Relaxed crystal structures

ThO2 (Pnma), relaxed in r2SCAN:
{"group": "Pnma", "cell": {"a": 6.155, "b": 3.765, "c": 7.11}, "sites": [["Th", "4c", 0.2486, 0.25, 0.1], ["O", "4c", 0.0177, 0.25, 0.8419], ["O", "4c", 0.1381, 0.25, 0.4246]]}

ZrO2 (Pnma), relaxed in r2SCAN:
{"group": "Pnma", "cell": {"a": 7.677, "b": 3.446, "c": 5.418}, "sites": [["Zr", "4c", 0.1693, 0.25, 0.1445], ["O", "4c", 0.3564, 0.25, 0.8702], ["O", "4c", 0.3901, 0.25, 0.3919]]}

ZrO2 (Pnma), relaxed in PBE:
{"group": "Pnma", "cell": {"a": 7.728, "b": 3.465, "c": 5.453}, "sites": [["Zr", "4c", 0.17, 0.25, 0.1417], ["O", "4c", 0.3547, 0.25, 0.8666], ["O", "4c", 0.3909, 0.25, 0.3896]]}

ZrO2 (Pnma), relaxed in r2SCAN:
{"group": "Pnma", "cell": {"a": 10.593, "b": 3.49, "c": 3.837}, "sites": [["Zr", "4c", 0.134, 0.25, 0.4141], ["O", "4c", 0.9604, 0.25, 0.7077], ["O", "4c", 0.2173, 0.25, 0.9051]]}

TiO2 (Pnma), relaxed in r2SCAN:
{"group": "Pnma", "cell": {"a": 9.977, "b": 3.23, "c": 3.632}, "sites": [["Ti", "4c", 0.1345, 0.25, 0.4301], ["O", "4c", 0.9562, 0.25, 0.7001], ["O", "4c", 0.2109, 0.25, 0.912]]}

TiO2 (Pnma), relaxed in r2SCAN:
{"group": "Pnma", "cell": {"a": 5.85, "b": 3.724, "c": 9.031}, "sites": [["Ti", "4c", 0.0079, 0.25, 0.1357], ["O", "4c", 1.0345, 0.25, 0.9168], ["O", "4c", 0.2769, 0.25, 0.2252]]}

ZrO2 (Pnma), relaxed in PBE0:
{"group": "Pnma", "cell": {"a": 5.554, "b": 3.338, "c": 6.476}, "sites": [["Zr", "4c", 0.2517, 0.25, 0.1078], ["O", "4c", 0.0226, 0.25, 0.8403], ["O", "4c", 0.1392, 0.25, 0.4239]]}
